Relaxed point defects in CdZn4Te5 (P3m1)

Each is one defect in a periodic cell, named by the atoms that it adds and removes. Nearby atoms may have rearranged, and its site needn't be the most stable one. Unless it was free, the lattice is the bulk crystal's, which may come from another functional.

Te in place of one Cd atom (Cd7Te41Zn32, charge +1, atomic moments summing to 0.6 μB), relaxed in r2SCAN+rVV10:
80
Lattice="8.68 0 0 4.34 7.5171 0 0 0 35.9829" pbc="T T T"
Cd 4.356 7.435 0.049
Te 4.293 0.026 2.655
Te 6.52 3.647 2.804
Te 10.751 3.688 2.801
Te 4.32 7.311 2.874
Zn 8.64 2.308 3.639
Zn 4.28 2.471 3.586
Zn 6.589 6.148 3.622
Zn 10.685 6.194 3.608
Te 4.265 2.923 6.225
Te 7.262 6.26 6.22
Te 8.601 2.094 6.327
Te 10.3 6.217 6.263
Te 4.455 6.847 6.75
Cd 6.575 3.874 7.543
Cd 10.653 3.728 7.603
Cd 4.593 0.665 7.751
Te 8.646 0.04 10.162
Te 6.509 3.795 10.304
Te 4.318 0.063 10.388
Te 10.812 3.8 10.352
Zn 8.649 2.454 11.2
Zn 4.319 2.559 11.228
Zn 6.388 6.313 11.155
Zn 10.883 6.327 11.175
Te 4.386 2.608 13.833
Te 8.716 2.558 13.811
Te 10.904 6.343 13.8
Te 6.552 6.353 13.778
Zn 0.061 0.073 14.712
Zn 4.404 0.094 14.668
Zn 10.89 3.849 14.687
Zn 6.577 3.866 14.693
Te 0.009 0.008 17.323
Te 4.344 0.009 17.29
Te 6.519 3.773 17.309
Te 10.851 3.773 17.304
Zn 4.334 2.501 18.172
Zn 8.674 2.504 18.187
Zn 6.509 6.261 18.19
Zn 10.841 6.264 18.183
Te 4.364 2.528 20.8
Te 8.705 2.526 20.812
Te 6.537 6.287 20.812
Te 10.872 6.286 20.807
Zn 0.034 0.029 21.682
Zn 4.376 0.036 21.681
Zn 2.206 3.79 21.68
Zn 6.545 3.789 21.679
Te 2.159 3.733 24.31
Te 6.497 3.735 24.309
Te 4.327 7.489 24.311
Te 8.669 7.496 24.31
Zn 4.318 2.468 25.178
Zn 8.656 2.466 25.166
Zn 6.49 6.227 25.171
Zn 10.824 6.225 25.174
Te 4.34 2.504 27.816
Te 8.678 2.502 27.803
Te 6.512 6.261 27.809
Te 10.845 6.264 27.812
Zn 0.011 0.006 28.658
Zn 4.348 0.01 28.683
Zn 2.175 3.767 28.663
Zn 6.524 3.768 28.67
Te 6.481 3.72 31.316
Te 10.797 3.723 31.308
Te 8.644 7.489 31.331
Te 12.984 7.47 31.303
Zn 4.282 2.475 32.147
Zn 8.632 2.439 32.164
Zn 6.459 6.214 32.166
Zn 10.806 6.213 32.155
Te 8.662 2.395 34.814
Te 4.331 2.651 34.783
Te 10.858 6.23 34.798
Te 6.544 6.292 34.809
Cd 4.407 0.134 35.815
Cd 10.774 3.745 35.969
Cd 6.59 3.798 35.953
